Relaxed point defects in HfSnO4 (P21212)

Each is one defect in a periodic cell, named by the atoms that it adds and removes. Nearby atoms may have rearranged, and its site needn't be the most stable one. Unless it was free, the lattice is the bulk crystal's, which may come from another functional.

One interstitial H atom (HHf16O64Sn16, charge +1), loosely relaxed in r2SCAN+rVV10:
97
Lattice="0 9.7104 -5.6967 0 9.7104 5.6967 10.3661 0 -5.6967" pbc="T T T"
O 8.661 10.988 -9.416
Sn 10.356 7.284 -8.982
Sn 10.32 12.106 -8.975
Sn 7.773 9.688 -8.138
O 9.475 8.589 -7.715
O 6.099 10.826 -7.7
O 9.48 13.441 -7.722
O 8.635 5.957 -6.577
O 3.513 10.767 -6.56
O 8.684 15.639 -6.551
O 6.885 8.607 -6.543
O 8.674 10.777 -6.548
O 6.876 13.467 -6.55
Hf 10.288 4.848 -6.19
Hf 5.203 9.677 -6.094
Hf 10.363 9.7 -6.081
Hf 10.361 14.558 -6.067
Hf 2.622 12.1 -5.405
Hf 7.769 2.415 -5.329
Hf 2.593 7.305 -5.276
Hf 7.779 7.283 -5.302
Hf 7.759 12.112 -5.327
Hf 7.772 16.989 -5.34
O 9.479 3.504 -4.883
O 9.505 8.316 -4.874
O 6.059 11.04 -4.865
O 0.909 11.1 -4.856
O 4.261 13.207 -4.868
O 9.457 13.192 -4.883
O 6.093 15.897 -4.862
O 9.461 18.074 -4.876
O 6.096 6.203 -4.835
O 4.285 8.384 -4.838
O 6.863 3.558 -3.718
O 8.682 6.14 -3.699
O 3.487 6.175 -3.66
O 1.673 8.434 -3.7
O 6.881 8.41 -3.697
O 8.676 10.988 -3.714
O 3.414 11.085 -3.675
O 6.845 13.256 -3.726
O 1.658 13.449 -3.712
O 3.493 15.855 -3.672
O 8.679 15.855 -3.726
O 6.87 18.112 -3.714
Sn 5.184 2.411 -3.261
Sn 5.162 12.13 -3.273
Sn 10.363 12.115 -3.287
Sn 5.188 16.986 -3.281
Sn 5.188 7.288 -3.249
Sn 10.36 7.254 -3.244
Sn 7.734 14.571 -2.48
Sn 2.593 4.847 -2.421
Sn 7.77 4.843 -2.436
Sn 2.583 9.716 -2.421
Sn 7.769 9.713 -2.425
Sn 2.678 14.629 -2.29
O 9.434 13.434 -2.052
O 4.263 3.694 -1.98
O 0.898 5.994 -2.003
O 6.085 5.974 -1.993
O 4.275 8.598 -2.007
O 9.471 8.587 -2
O 6.074 10.84 -2.003
O 0.905 10.867 -2
O 4.298 13.426 -1.964
O 0.928 15.693 -1.974
O 6.06 15.676 -2.006
O 4.282 18.278 -2.012
O 6.9 13.483 -0.852
O 1.665 3.777 -0.821
O 3.493 5.916 -0.821
O 1.685 8.612 -0.832
O 6.864 8.628 -0.846
O 3.485 10.787 -0.833
O 8.686 10.795 -0.85
O 1.707 13.49 -0.826
O 3.552 15.669 -0.757
O 1.698 18.343 -0.831
Hf 5.19 4.839 -0.377
Hf 5.172 9.705 -0.378
Hf 5.235 14.545 -0.332
Hf 2.579 7.255 0.384
Hf 2.598 12.128 0.394
O 4.265 8.332 0.818
O 0.909 11.036 0.836
O 6.081 11.055 0.828
O 0.905 15.908 0.84
O 0.925 6.034 0.886
O 4.28 13.216 0.859
H 1.301 4.582 1.529
O 1.678 8.362 1.995
O 3.5 10.983 1.992
O 1.683 13.257 2.009
Sn 2.588 9.678 3.247
O 0.924 10.843 3.702
Hf 0.007 9.713 5.314

One interstitial H atom (HHf16O64Sn16, charge -1), loosely relaxed in r2SCAN+rVV10:
97
Lattice="0 9.7104 -5.6967 0 9.7104 5.6967 10.3661 0 -5.6967" pbc="T T T"
O 8.759 10.997 -9.43
Sn 7.797 9.719 -8.168
O 9.483 8.597 -7.717
O 6.102 10.816 -7.74
O 9.475 13.397 -7.641
O 6.899 8.616 -6.58
O 8.681 10.791 -6.554
O 6.89 13.477 -6.558
O 8.702 5.935 -6.535
O 3.533 10.79 -6.531
O 8.681 15.625 -6.543
Hf 5.217 9.689 -6.089
H 9.802 2.022 -5.833
Hf 7.961 2.445 -5.386
Hf 2.558 7.331 -5.35
Hf 7.798 17.01 -5.358
Hf 7.774 7.264 -5.341
Hf 2.628 12.114 -5.298
Hf 7.795 12.145 -5.34
O 6.087 6.187 -4.885
O 4.267 8.362 -4.883
O 9.445 8.378 -4.867
O 6.107 11.072 -4.911
O 4.312 13.225 -4.881
O 6.099 15.906 -4.883
O 9.469 18.097 -4.875
O 9.469 13.239 -4.83
O 1.088 10.951 -4.684
O 9.447 3.767 -4.646
O 6.789 8.419 -3.803
O 6.919 3.522 -3.734
O 3.484 6.125 -3.728
O 8.64 6.246 -3.653
O 1.728 8.362 -3.655
O 3.544 11.024 -3.681
O 8.662 11.008 -3.707
O 1.733 13.292 -3.691
O 6.895 13.271 -3.71
O 3.503 15.886 -3.702
O 8.681 15.868 -3.698
O 6.885 18.136 -3.742
Sn 5.222 2.411 -3.327
Sn 0.006 7.291 -3.292
Sn 5.146 7.256 -3.282
Sn 10.345 12.145 -3.258
Sn 0.057 12.159 -3.26
Sn 5.209 12.157 -3.292
Sn 5.201 17.005 -3.294
Sn 7.808 4.827 -2.473
Sn 7.716 9.632 -2.522
Sn 2.598 4.838 -2.436
Sn 2.599 9.725 -2.44
Sn 2.613 14.592 -2.42
Sn 7.779 14.573 -2.428
O 6.078 5.929 -2.063
O 6.009 10.757 -2.102
O 4.297 3.708 -2.035
O 0.886 5.95 -2.028
O 4.239 8.545 -2.003
O 9.457 8.61 -2.012
O 4.305 13.458 -2.023
O 0.902 15.696 -2.008
O 6.096 15.707 -2.011
O 4.283 18.285 -2.005
O 0.94 10.875 -1.944
O 9.411 13.376 -1.921
O 6.767 8.463 -0.938
O 8.331 10.54 -0.864
O 6.887 13.479 -0.85
O 1.698 3.757 -0.815
O 3.491 5.926 -0.843
O 1.68 8.631 -0.831
O 3.503 10.772 -0.818
O 1.712 13.492 -0.827
O 3.499 15.661 -0.836
O 1.643 18.414 -0.8
Hf 0.033 4.863 -0.353
Hf 5.206 4.855 -0.421
Hf 0.001 9.71 -0.382
Hf 5.237 9.719 -0.41
Hf 10.231 9.928 -0.358
Hf 5.188 14.548 -0.389
Hf 0.011 14.564 -0.38
Hf 2.619 7.308 0.37
Hf 2.583 12.109 0.384
O 0.908 6.242 0.831
O 4.297 8.383 0.825
O 6.145 11.077 0.778
O 4.273 13.203 0.812
O 0.896 15.92 0.82
O 0.882 11.052 0.857
O 1.701 8.428 2.006
O 3.484 11.013 2.019
O 1.672 13.258 2.004
Sn 0.006 7.317 2.44
Sn 2.579 9.716 3.309
O 0.885 10.873 3.72
